Relaxed structures from a DFT study of a free-standing 0.98 nm diameter [110] nanowire of IrAl (Pm-3m); 24 atoms per repeat

They can include metastable forms, forms that only their symmetry keeps from distorting, and reference structures, such as a clean host or a free molecule. Many lattices were held, and may come from another functional.

A wire (12 Al and 12 Ir atoms), relaxed in PBEsol:
24
Lattice="4.2341 0 0 0 20.2 0 0 -10.1 17.4937" pbc="T F F"
Al 2.117 3.912 4.432
Al 0 6.188 4.432
Ir 0 4.007 5.688
Ir 2.117 6.093 5.688
Ir 2.117 2.032 5.972
Ir 0 8.068 5.972
Al 0 1.79 7.262
Al 2.117 4.059 7.254
Al 0 6.041 7.254
Al 2.117 8.31 7.262
Ir 2.117 2.005 8.747
Ir 0 4.001 8.747
Ir 2.117 6.099 8.747
Ir 0 8.095 8.747
Al 0 1.79 10.232
Al 2.117 4.059 10.239
Al 0 6.041 10.239
Al 2.117 8.31 10.232
Ir 2.117 2.032 11.522
Ir 0 8.068 11.522
Ir 0 4.007 11.806
Ir 2.117 6.093 11.806
Al 2.117 3.912 13.061
Al 0 6.188 13.061

A wire (12 Al and 12 Ir atoms), relaxed in r2SCAN:
24
Lattice="4.2341 0 0 0 20.2 0 0 -10.1 17.4937" pbc="T F F"
Al 2.117 3.918 4.44
Al 0 6.182 4.44
Ir 0 4.013 5.693
Ir 2.117 6.087 5.693
Ir 2.117 2.016 5.955
Ir 0 8.084 5.955
Al 0 1.808 7.252
Al 2.117 4.045 7.253
Al 0 6.055 7.253
Al 2.117 8.292 7.252
Ir 2.117 1.994 8.747
Ir 0 4.003 8.747
Ir 2.117 6.097 8.747
Ir 0 8.106 8.747
Al 0 1.808 10.242
Al 2.117 4.045 10.241
Al 0 6.055 10.241
Al 2.117 8.292 10.242
Ir 2.117 2.016 11.538
Ir 0 8.084 11.538
Ir 0 4.013 11.8
Ir 2.117 6.087 11.8
Al 2.117 3.918 13.054
Al 0 6.182 13.054
